Relaxed structures: Fm-3m BaO(100) on R3m BaTiO3(11-20)

3 cells of BaO(100) on 2 of BaTiO3(11-20), with [011] along [1-10-1]; the film is strained by +2.6% and −3.2% in the plane and +0.3% along its normal. The learned potential PET-MAD placed the film on the substrate, for up to three pairs of terminations. DFT then relaxed up to 6 Å on each side of the interface, with the rest of the substrate held and the rest of the film rigid, and the same atoms of each slab alone.

The interface (35 Ba, 63 O and 14 Ti atoms), relaxed in r2SCAN+rVV10:
112
Lattice="4.0016 0 0 0.0307 11.3289 0 0 0 51.84" pbc="T T F"
O 1.975 4.232 6.725
O 1.99 9.896 6.725
Ba 3.998 5.642 7.757
Ba 4.013 11.307 7.757
O 3.96 2.667 7.9
O 3.976 8.331 7.9
Ti 2.004 3.031 7.98
Ti 2.02 8.695 7.98
O 1.957 1.244 9.241
O 1.973 6.909 9.241
O 1.97 4.158 9.391
O 1.986 9.822 9.391
Ti 2.058 0.079 10.699
O 3.941 5.612 10.702
Ti 2.073 5.744 10.699
O 3.956 11.277 10.702
Ba 4.006 2.823 10.755
Ba 4.021 8.488 10.755
O 1.961 1.338 12.12
O 1.977 7.002 12.12
O 1.969 4.17 12.155
O 1.984 9.834 12.155
O 3.941 2.771 13.551
Ti 2.047 2.886 13.551
Ba 4.014 5.661 13.551
O 3.957 8.436 13.551
Ti 2.062 8.551 13.551
Ba 4.03 11.325 13.551
O 1.969 4.17 14.947
O 1.984 9.834 14.947
O 1.961 1.338 14.982
O 1.977 7.002 14.982
Ti 2.039 0.054 16.378
Ba 4.007 2.829 16.378
O 3.949 5.604 16.378
Ti 2.054 5.718 16.378
Ba 4.022 8.493 16.378
O 3.964 11.268 16.378
O 1.961 1.338 17.773
O 1.969 4.17 17.809
O 1.977 7.002 17.773
O 1.984 9.834 17.809
O 3.941 2.771 19.204
Ti 2.047 2.886 19.204
Ba 4.014 5.661 19.204
O 3.957 8.436 19.204
Ti 2.062 8.551 19.204
Ba 4.03 11.325 19.204
O 1.966 4.171 20.592
O 1.983 9.814 20.565
O 1.959 1.359 20.689
O 1.979 6.994 20.671
Ba 4.008 2.766 22.009
Ti 2.072 5.705 22.023
Ba 4.022 8.49 21.968
O 3.946 11.272 22.032
Ti 2.072 0.07 22.118
O 3.938 5.577 22.056
O 1.99 9.77 23.303
O 1.972 4.127 23.382
O 1.957 6.849 23.531
O 1.952 1.214 23.585
Ti 2.051 8.599 24.647
Ti 2.018 2.963 24.746
O 3.952 8.28 24.748
O 3.948 2.66 24.849
Ba 3.995 5.571 24.95
Ba 3.999 11.269 25.435
O 1.97 9.717 26.015
O 1.96 4.131 26.092
O 3.956 0.307 28.055
Ba 1.955 2.246 28.446
Ba 1.969 5.824 28.608
Ba 1.98 9.588 28.573
O 3.973 7.726 28.743
O 3.963 4.028 28.863
O 1.957 2.024 31.212
Ba 3.954 0.222 31.287
O 1.969 5.879 31.307
Ba 3.974 7.741 31.337
O 1.98 9.717 31.321
Ba 3.964 3.969 31.359
O 3.954 0.207 34.093
Ba 1.958 2.095 34.093
O 3.964 3.983 34.093
Ba 1.968 5.871 34.093
O 3.974 7.759 34.093
Ba 1.979 9.648 34.093
Ba 3.954 0.207 36.86
O 1.958 2.095 36.86
Ba 3.964 3.983 36.86
O 1.968 5.871 36.86
Ba 3.974 7.759 36.86
O 1.979 9.648 36.86
O 3.954 0.207 39.627
Ba 1.958 2.095 39.627
O 3.964 3.983 39.627
Ba 1.968 5.871 39.627
O 3.974 7.759 39.627
Ba 1.979 9.648 39.627
Ba 3.956 0.212 42.41
Ba 3.966 3.989 42.41
Ba 3.976 7.765 42.41
O 1.951 2.101 42.471
O 1.961 5.878 42.471
O 1.971 9.654 42.471
O 3.95 0.201 45.001
O 3.96 3.977 45.001
O 3.97 7.753 45.001
Ba 1.957 2.095 45.143
Ba 1.967 5.871 45.143
Ba 1.978 9.647 45.143

The strained slab of Fm-3m BaO(100) alone (21 Ba and 21 O atoms), relaxed in r2SCAN+rVV10:
42
Lattice="4.0016 0 0 0.0307 11.3289 0 0 0 30.24" pbc="T T F"
Ba 1.958 2.067 6.846
Ba 1.973 5.843 6.849
Ba 1.988 9.619 6.847
O 3.954 0.181 6.987
O 3.966 3.956 6.987
O 3.975 7.733 6.988
O 1.961 2.069 9.497
O 1.972 5.845 9.496
O 1.984 9.621 9.496
Ba 3.958 0.178 9.578
Ba 3.967 3.953 9.579
Ba 3.981 7.731 9.58
O 3.959 0.179 12.359
Ba 1.963 2.067 12.359
O 3.969 3.955 12.359
Ba 1.973 5.843 12.359
O 3.979 7.732 12.359
Ba 1.984 9.62 12.359
Ba 3.959 0.179 15.126
O 1.963 2.067 15.126
Ba 3.969 3.955 15.126
O 1.973 5.843 15.126
Ba 3.979 7.732 15.126
O 1.984 9.62 15.126
O 3.959 0.179 17.893
Ba 1.963 2.067 17.893
O 3.969 3.955 17.893
Ba 1.973 5.843 17.893
O 3.979 7.732 17.893
Ba 1.984 9.62 17.893
Ba 3.961 0.184 20.676
O 1.956 2.074 20.738
Ba 3.971 3.961 20.676
O 1.966 5.85 20.738
Ba 3.982 7.737 20.676
O 1.977 9.626 20.738
O 3.955 0.173 23.267
O 3.965 3.949 23.267
O 3.975 7.725 23.267
Ba 1.962 2.067 23.409
Ba 1.973 5.843 23.409
Ba 1.983 9.619 23.409
